Relaxed surfaces of La3Y2Al3O12 (Ia-3d)

Miller indices refer to the conventional cell with roughly a = 12.9 Å. A slab's termination, or an adsorbate's site, needn't be the most stable one. Unless it was free, the lattice is the bulk crystal's, which may come from another functional.

A (100) slab (24 Al, 24 La, 96 O and 16 Y atoms), relaxed in r2SCAN with the first 64 atoms held:
160
Lattice="12.9836 0 0 0 12.9836 0 0 0 28.6236" pbc="T T F"
La 1.623 0 12.228
Al 4.869 0 12.228
La 8.115 0 12.228
Al 11.361 0 12.228
Y 3.246 3.246 12.228
Y 9.738 3.246 12.228
Al 1.623 6.492 12.228
La 4.869 6.492 12.228
Al 8.115 6.492 12.228
La 11.361 6.492 12.228
Y 3.246 9.738 12.228
Y 9.738 9.738 12.228
O 1.162 2.532 12.687
O 11.821 3.96 12.687
O 5.33 9.024 12.687
O 7.654 10.452 12.687
O 10.197 1.162 12.942
O 2.787 5.33 12.942
O 9.278 7.654 12.942
O 3.705 11.821 12.942
O 6.032 0.714 13.39
O 6.951 5.778 13.39
O 0.459 7.206 13.39
O 12.524 12.27 13.39
Al 0 3.246 13.851
La 6.492 3.246 13.851
La 0 9.738 13.851
Al 6.492 9.738 13.851
O 3.96 2.787 14.312
O 9.024 3.705 14.312
O 2.532 9.278 14.312
O 10.452 10.197 14.312
O 2.084 0.459 14.76
O 10.9 6.032 14.76
O 4.408 6.951 14.76
O 8.576 12.524 14.76
O 12.27 2.084 15.015
O 0.714 4.408 15.015
O 7.206 8.576 15.015
O 5.778 10.9 15.015
Y 0 0 15.474
Y 6.492 0 15.474
Al 3.246 1.623 15.474
La 9.738 1.623 15.474
La 3.246 4.869 15.474
Al 9.738 4.869 15.474
Y 0 6.492 15.474
Y 6.492 6.492 15.474
Al 3.246 8.115 15.474
La 9.738 8.115 15.474
La 3.246 11.361 15.474
Al 9.738 11.361 15.474
O 7.206 2.084 15.933
O 5.778 4.408 15.933
O 12.27 8.576 15.933
O 0.714 10.9 15.933
O 4.408 0.459 16.188
O 8.576 6.032 16.188
O 2.084 6.951 16.188
O 10.9 12.524 16.188
O 2.532 2.787 16.636
O 10.452 3.705 16.636
O 3.96 9.278 16.636
O 9.024 10.197 16.636
O 4.016 4.017 7.997
O 2.476 10.509 7.997
O 11.065 0.313 8.318
O 8.411 6.804 8.318
O 2.068 6.265 8.504
O 4.424 12.757 8.504
O 0.997 1.794 8.802
La 3.426 1.999 8.824
O 11.979 4.746 8.752
Y 6.31 6.263 8.847
O 5.494 8.286 8.802
La 3.066 8.491 8.824
O 7.496 11.237 8.752
Y 0.182 12.755 8.847
La 9.699 4.848 9.01
La 9.776 11.34 9.01
Y 6.466 0.14 9.09
Al 3.214 5.065 9.118
Y 0.026 6.632 9.09
Al 3.278 11.557 9.118
O 7.34 4.449 9.627
O 12.135 10.94 9.627
Al 10.485 1.182 9.708
O 5.767 2.085 9.668
Al 8.99 7.674 9.708
O 0.725 8.577 9.668
O 8.864 0.474 9.92
O 10.612 6.966 9.92
O 4.457 5.986 10.009
O 2.034 12.477 10.009
O 10.431 2.861 10.118
O 9.044 9.353 10.118
O 2.495 3.836 10.235
O 3.996 10.328 10.235
La 0.081 3.307 10.258
La 6.411 9.799 10.258
Al 6.526 3.286 10.65
Al 12.949 9.778 10.65
O 12.048 0.76 10.799
O 7.428 7.252 10.799
O 0.446 5.844 11.075
O 6.046 12.336 11.075
O 9.289 5.295 11.649
O 10.187 11.787 11.649
O 3.682 1.179 11.666
O 2.81 7.671 11.666
O 7.653 2.541 11.895
O 5.369 3.967 11.91
O 11.822 9.032 11.895
O 1.123 10.459 11.91
La 12.764 3.415 16.908
La 6.711 9.907 16.908
Al 6.514 3.214 17.082
Al 12.962 9.706 17.082
O 12.584 5.796 17.567
O 6.891 12.288 17.567
O 0.505 0.753 17.804
O 5.987 7.245 17.804
O 9.311 1.118 18.099
O 10.165 7.61 18.099
O 7.734 3.763 18.25
O 3.544 5.278 18.244
O 11.742 10.255 18.25
O 2.947 11.77 18.244
O 5.27 2.511 18.254
O 1.222 9.003 18.254
La 5.018 0.09 18.632
Y 3.185 3.145 18.588
La 1.474 6.582 18.632
Y 3.307 9.637 18.588
La 8.247 6.128 18.678
La 11.229 12.62 18.678
Al 8.096 0.002 18.755
Al 11.38 6.494 18.755
Al 4.907 6.193 18.854
Al 1.585 12.685 18.854
Y 9.885 3.091 19.05
O 1.082 3.613 19.007
Y 9.59 9.583 19.05
O 5.41 10.105 19.007
Al 0.565 1.962 19.329
O 10.323 5.227 19.29
Al 5.927 8.454 19.329
O 9.152 11.719 19.29
O 11.827 1.966 19.47
O 7.649 8.458 19.47
O 2.216 1.227 19.639
O 4.275 7.718 19.639
O 6.857 0.708 19.817
O 12.618 7.199 19.817
O 6.031 5.366 19.863
O 0.461 11.858 19.863
La 6.72 3.097 20.379
La 12.756 9.589 20.379
O 8.714 3.147 20.808
O 10.761 9.639 20.808

A (110) slab (24 Al, 24 La, 96 O and 16 Y atoms), relaxed in r2SCAN with the first 88 atoms held:
160
Lattice="11.2442 0 0 -3.7481 10.6011 0 0 0 34.0016" pbc="T T F"
O 7.49 4.078 12.23
O 5.629 6.523 12.23
Y 0 0 12.41
Y 5.622 0 12.41
Y -1.874 5.301 12.41
Y 3.748 5.301 12.41
O 1.868 4.078 12.59
O 0.006 6.523 12.59
O 6.972 1.597 13.24
O 6.146 9.004 13.24
O 9.894 1.517 13.379
O 3.224 9.084 13.379
La 2.811 1.988 13.558
Al 6.559 3.313 13.558
O 4.804 3.679 13.559
O 8.314 6.922 13.559
Al 6.559 7.288 13.558
La -0.937 8.613 13.558
O 4.272 0.08 14.209
O -2.398 10.521 14.209
O -1.348 4.366 14.389
O 3.222 6.235 14.389
La 8.433 0 14.706
Al -0.937 2.65 14.706
La 0.937 5.301 14.706
Al 2.811 7.951 14.706
O 0.818 2.834 15.023
O 1.056 7.767 15.023
O 6.971 3.896 15.203
O 6.148 6.705 15.203
Al 4.685 0.663 15.853
O 3.754 2.195 15.852
La 4.685 4.638 15.853
La 8.433 5.963 15.853
O -1.88 8.406 15.852
Al -2.811 9.939 15.853
O 9.377 1.883 16.032
O 3.742 8.718 16.032
O 6.44 0.845 16.171
O 6.678 9.756 16.171
O 2.4 4.831 16.821
O -0.526 5.77 16.821
Y 1.874 2.65 17.001
Y 7.496 2.65 17.001
Y 0 7.951 17.001
Y 5.622 7.951 17.001
O 1.348 0.47 17.181
O 0.526 10.131 17.181
O 8.552 4.456 17.83
O 4.566 6.146 17.83
O 5.616 3.417 17.969
O 7.503 7.184 17.969
La 10.307 0.663 18.148
O -0.006 3.106 18.149
Al -0.937 4.638 18.148
Al 2.811 5.963 18.148
O 1.88 7.496 18.149
La 2.811 9.939 18.148
O 8.022 1.404 18.799
O 5.096 9.197 18.799
O 2.93 2.466 18.979
O -1.056 8.135 18.979
La 2.811 0 19.296
Al 4.685 2.65 19.296
La 6.559 5.301 19.296
Al -2.811 7.951 19.296
O 5.096 0.934 19.613
O -3.222 9.667 19.613
O -0.524 5.22 19.793
O 2.398 5.381 19.793
O 10.188 1.621 20.443
Al 8.433 1.988 20.444
La 0.937 3.313 20.444
La 0.937 7.288 20.444
Al 4.685 8.613 20.444
O 2.93 8.98 20.443
O 5.098 3.783 20.623
O 8.02 6.818 20.623
O 8.02 3.703 20.762
O 5.098 6.898 20.762
O 1.88 1.222 21.411
O -0.006 9.379 21.411
Y 0 0 21.591
Y 5.622 0 21.591
Y -1.874 5.301 21.591
Y 3.748 5.301 21.591
O 7.503 1.222 21.771
O 5.616 9.379 21.771
Y 6.115 3.28 7.845
Y -0.036 8.075 8.02
O 5.095 5.039 8.095
O 7.915 4.481 8.283
O 0.759 0.642 8.448
O 0.926 9.81 8.504
O 4.184 2.199 8.69
O -1.767 8.635 8.832
O 9.506 2.203 8.945
La -1.134 4.47 9.014
La 2.965 5.51 9.027
O 3.209 8.096 9.076
Al 10.547 0.889 9.218
O 0.464 6.615 9.419
La 2.649 0.477 9.58
O 1.292 3.936 9.604
Al 2.171 9.363 9.669
O 6.45 2.843 9.935
O 6.803 7.861 9.998
La 6.63 5.475 10.112
Al -2.698 8.019 10.213
Al 4.731 2.663 10.292
O 8.95 6.261 10.439
O 9.892 0.078 10.612
O 4.309 4.342 10.582
O 3.188 10.482 10.603
La 4.829 8.571 11.029
O 2.619 6.576 11.143
Al 0.951 7.08 11.135
O 1.022 8.87 11.092
La 8.326 1.998 11.164
Al 0.922 3.362 11.23
O -0.863 3.701 11.229
O 4.18 1.461 11.456
O 1.249 1.628 11.456
O -2.198 9.16 11.499
O -0.324 3.859 22.503
O 2.306 6.761 22.546
O -0.625 6.929 22.546
La 6.452 7.298 22.838
Al -0.952 8.662 22.771
O -2.737 9.002 22.773
O 4.493 1.275 22.858
Al 2.825 1.779 22.867
O 2.896 3.569 22.909
La 6.703 3.271 22.973
O 5.062 5.182 23.399
O 8.018 5.379 23.39
O 2.435 9.643 23.42
O 10.824 0.96 23.563
Al 2.857 7.963 23.71
Al -0.824 2.719 23.789
La 8.504 0.175 23.89
O 8.677 2.561 24.004
O 4.576 8.143 24.067
Al 4.045 4.063 24.333
La 0.775 5.778 24.421
O -0.583 9.236 24.397
O 2.338 1.315 24.583
Al 8.673 6.189 24.784
O 5.083 2.796 24.926
La 4.839 0.21 24.975
La -3.008 9.771 24.987
O 7.632 7.504 25.057
O 0.107 3.334 25.169
O 2.31 7.499 25.312
O 2.8 4.51 25.498
O -1.115 5.942 25.553
O 6.041 9.781 25.719
O 3.221 10.34 25.907
Y 1.838 2.775 25.982
Y 4.241 8.58 26.157

A (100) slab (24 Al, 24 La, 96 O and 16 Y atoms), relaxed in r2SCAN with the first 64 atoms held:
160
Lattice="12.9836 0 0 0 12.9836 0 0 0 28.1629" pbc="T T F"
O 5.33 2.532 11.769
O 7.654 3.96 11.769
O 1.162 9.024 11.769
O 11.821 10.452 11.769
Al 1.623 0 12.228
La 4.869 0 12.228
Al 8.115 0 12.228
La 11.361 0 12.228
Y 3.246 3.246 12.228
Y 9.738 3.246 12.228
La 1.623 6.492 12.228
Al 4.869 6.492 12.228
La 8.115 6.492 12.228
Al 11.361 6.492 12.228
Y 3.246 9.738 12.228
Y 9.738 9.738 12.228
O 11.821 2.532 12.687
O 1.162 3.96 12.687
O 7.654 9.024 12.687
O 5.33 10.452 12.687
O 2.787 1.162 12.942
O 10.197 5.33 12.942
O 3.705 7.654 12.942
O 9.278 11.821 12.942
O 6.951 0.714 13.39
O 6.032 5.778 13.39
O 12.524 7.206 13.39
O 0.459 12.27 13.39
Al 0 3.246 13.851
La 6.492 3.246 13.851
La 0 9.738 13.851
Al 6.492 9.738 13.851
O 9.024 2.787 14.312
O 3.96 3.705 14.312
O 10.452 9.278 14.312
O 2.532 10.197 14.312
O 10.9 0.459 14.76
O 2.084 6.032 14.76
O 8.576 6.951 14.76
O 4.408 12.524 14.76
O 0.714 2.084 15.015
O 12.27 4.408 15.015
O 5.778 8.576 15.015
O 7.206 10.9 15.015
Y 0 0 15.474
Y 6.492 0 15.474
La 3.246 1.623 15.474
Al 9.738 1.623 15.474
Al 3.246 4.869 15.474
La 9.738 4.869 15.474
Y 0 6.492 15.474
Y 6.492 6.492 15.474
La 3.246 8.115 15.474
Al 9.738 8.115 15.474
Al 3.246 11.361 15.474
La 9.738 11.361 15.474
O 5.778 2.084 15.933
O 7.206 4.408 15.933
O 0.714 8.576 15.933
O 12.27 10.9 15.933
O 8.576 0.459 16.188
O 4.408 6.032 16.188
O 10.9 6.951 16.188
O 2.084 12.524 16.188
O 3.862 2.66 7.916
O 9.122 3.832 7.916
O 2.63 9.152 7.916
O 10.354 10.324 7.916
O 2.093 0.331 8.44
O 10.891 6.16 8.44
O 4.399 6.823 8.44
O 8.585 12.652 8.44
O 12.037 1.828 8.772
O 0.947 4.664 8.772
O 7.438 8.32 8.772
O 5.545 11.155 8.772
La 9.678 1.784 8.886
La 3.305 4.708 8.886
La 9.797 8.276 8.886
La 3.187 11.199 8.886
Y 6.51 0.096 9.04
Y 6.473 6.396 9.04
Y 12.965 6.587 9.04
Y 0.019 12.888 9.04
Al 3.194 1.539 9.088
Al 9.789 4.953 9.088
Al 3.298 8.03 9.088
Al 9.686 11.445 9.088
O 7.317 2.091 9.561
O 5.667 4.401 9.561
O 12.159 8.583 9.561
O 0.825 10.893 9.561
O 4.446 0.529 9.835
O 8.538 5.962 9.835
O 2.046 7.021 9.835
O 10.937 12.454 9.835
O 2.493 2.722 10.236
O 10.49 3.77 10.236
O 3.999 9.214 10.236
O 8.985 10.261 10.236
La 0 3.246 10.379
La 6.492 9.738 10.379
Al 6.492 3.246 10.579
Al 0 9.738 10.579
O 0.459 0.637 11.066
O 12.524 5.855 11.066
O 6.033 7.129 11.066
O 6.951 12.346 11.066
O 9.299 1.168 11.614
O 3.684 5.324 11.614
O 10.176 7.66 11.614
O 2.808 11.816 11.614
O 10.491 2.738 16.668
O 2.493 3.754 16.668
O 8.985 9.23 16.668
O 3.999 10.246 16.668
La 0 3.246 17.002
Al 6.492 3.246 17.048
Al 0 9.738 17.048
La 6.492 9.738 17.002
O 12.465 0.638 17.63
O 0.518 5.854 17.63
O 7.01 7.13 17.63
O 5.974 12.346 17.63
O 3.584 1.278 18.089
O 9.4 5.214 18.089
O 2.908 7.77 18.089
O 10.076 11.706 18.089
O 7.692 2.631 18.299
O 5.292 3.861 18.299
O 11.784 9.123 18.299
O 1.2 10.352 18.299
Y 9.89 3.102 18.642
Y 3.094 3.39 18.642
Y 9.586 9.594 18.642
Y 3.398 9.882 18.642
La 8.032 0.009 18.668
La 4.952 6.483 18.668
La 11.443 6.501 18.668
La 1.54 12.975 18.668
Al 4.792 0.136 18.76
Al 8.191 6.356 18.76
Al 1.699 6.627 18.76
Al 11.284 12.848 18.76
O 1.154 2.49 19.161
O 11.83 4.002 19.161
O 5.338 8.982 19.161
O 7.646 10.494 19.161
O 10.096 1.052 19.383
O 2.887 5.44 19.383
O 9.379 7.544 19.383
O 3.604 11.931 19.383
O 5.909 1.039 19.83
O 7.074 5.453 19.83
O 0.583 7.531 19.83
O 12.401 11.945 19.83
La 6.492 3.246 20.143
La 0 9.738 20.143
Al 0 3.246 20.366
Al 6.492 9.738 20.366

A (211) slab (24 Al, 24 La, 96 O and 16 Y atoms), relaxed in r2SCAN with the first 60 atoms held:
160
Lattice="11.2442 0 0 0 18.3616 0 0 0 26.2411" pbc="T T F"
O 9.896 9.361 11.246
O 4.274 18.182 11.246
O 1.35 2.792 11.636
O 6.972 6.389 11.636
La 8.433 2.295 11.716
Y 0 4.59 11.716
Y 5.622 4.59 11.716
La 2.811 6.886 11.716
La 8.433 11.476 11.716
Y 0 13.771 11.716
Y 5.622 13.771 11.716
La 2.811 16.066 11.716
O 4.272 2.792 11.797
O 9.894 6.389 11.797
O 6.971 9.361 12.186
O 1.348 18.182 12.186
Al 4.685 1.148 12.379
Al 10.307 8.033 12.379
La 4.685 10.328 12.379
La 10.307 17.214 12.379
O 6.44 0.83 12.561
O 0.818 8.351 12.561
O 10.719 11.793 12.651
O 5.096 15.749 12.651
O 7.503 13.591 12.939
O 1.88 13.951 12.939
O 2.4 10.979 13.121
O 8.022 16.563 13.121
O 9.894 3.622 13.234
O 4.272 5.559 13.234
O 6.972 3.761 13.314
O 1.35 5.42 13.314
O 4.566 12.623 13.338
O 10.188 14.92 13.338
O 9.377 0.969 13.6
O 3.754 8.212 13.6
La 2.811 3.443 13.704
La 8.433 5.738 13.704
Al 2.811 12.624 13.704
Al 8.433 14.919 13.704
O 3.754 1.149 13.911
O 9.377 8.032 13.911
O 8.552 11.159 14.183
O 2.93 16.383 14.183
Y 1.874 0 14.367
Y 7.496 0 14.367
Al 10.307 2.295 14.367
Al 4.685 6.886 14.367
Y 1.874 9.181 14.367
Y 7.496 9.181 14.367
Al 10.307 11.476 14.367
Al 4.685 16.066 14.367
O 0.818 1.978 14.551
O 6.44 7.203 14.551
O 5.616 10.329 14.822
O 11.238 17.213 14.822
Al 6.559 3.443 15.029
Al 0.937 5.738 15.029
La 6.559 12.624 15.029
La 0.937 14.919 15.029
O 9.573 1.887 8.021
O 3.155 12.198 8.187
O 9.007 14.607 8.162
O 6.122 12.908 8.303
La 10.573 13.034 8.296
O 0.862 14.525 8.312
La 4.941 14.637 8.366
O 0.83 3.626 8.463
O 6.339 6.002 8.468
Y 3.509 10.14 8.518
O 0.1 17.384 8.507
O 5.522 10.093 8.579
O 10.43 7.229 8.723
O 4.786 1.97 8.758
Al 10.549 2.985 8.822
O 5.439 16.926 8.828
O 11.141 10.556 8.878
Y 9.574 18.276 8.891
Y 9.417 9.32 9.037
Al 0.95 16.036 9.132
Y 3.749 18.266 9.078
Al 6.465 11.442 9.153
Al 0.775 7.093 9.31
O 8.188 11.062 9.338
Al 6.365 2.142 9.361
O 2.675 16.432 9.387
La 2.763 3.342 9.496
La 8.411 5.849 9.466
Al 5.136 6.605 9.451
O 2.03 8.278 9.49
O 2.054 1.177 9.666
O 7.817 8.015 9.717
O 7.438 0.886 9.846
Al 2.808 12.629 9.827
Al 8.506 14.885 9.774
O 6.894 3.541 10.242
O 9.79 3.837 10.179
O 4.119 5.423 10.212
O 6.768 14.877 10.228
O 1.261 5.788 10.338
O 1.139 12.623 10.325
O 8.883 16.593 10.362
O 3.258 10.946 10.522
O 3.8 13.958 10.451
O 5.006 7.956 10.574
O 9.384 13.544 10.605
O 10.454 0.931 10.801
La 0.873 10.388 10.947
La 6.556 17.158 10.866
Al 0.984 1.133 11.034
O 6.118 11.734 10.981
O 0.536 15.785 10.955
Al 6.752 8.058 11.058
O 11.198 10.177 15.242
O 5.653 17.34 15.18
O 4.823 3.45 15.422
O 2.399 12.929 15.445
O 10.453 5.729 15.477
O 10.756 12.825 15.478
O 8.035 14.644 15.468
O 1.353 7.351 15.648
O 5.103 14.782 15.593
O 6.926 1.793 15.774
O 4.14 6.508 15.946
O 9.791 2.694 15.952
O 1.772 4.488 16.02
O 7.413 4.649 16.016
O 2.926 9.93 16.22
La 4.596 1.179 16.269
Al 4.681 10.279 16.343
Al 10.29 17.223 16.346
O 8.471 17.588 16.347
La 10.312 8.045 16.443
O 8.227 9.419 16.649
O 2.489 18.311 16.567
Y 3.745 13.685 16.823
La 6.673 16.134 16.831
Y 9.49 13.681 16.897
O 10.48 15.575 16.936
Y 3.778 4.566 17.012
Y 9.365 4.708 17.034
O 4.834 11.916 16.963
La 0.909 2.241 17.099
La 0.937 11.105 17.102
O 7.657 12.402 17.119
La 6.4 6.985 17.2
O 10.723 0.278 17.33
Al 8.527 10.941 17.344
O 2.395 15.361 17.256
Al 3.116 16.897 17.31
O 5.077 8.913 17.387
La 2.941 7.872 17.513
La 8.806 1.455 17.551
O 3.206 2.514 17.564
O 8.757 6.674 17.625
O 4.75 17.086 17.824
O 0.783 9.037 17.854
O 10.014 11.583 17.937
O 10.157 3.078 18.394
O 4.565 6.054 18.391
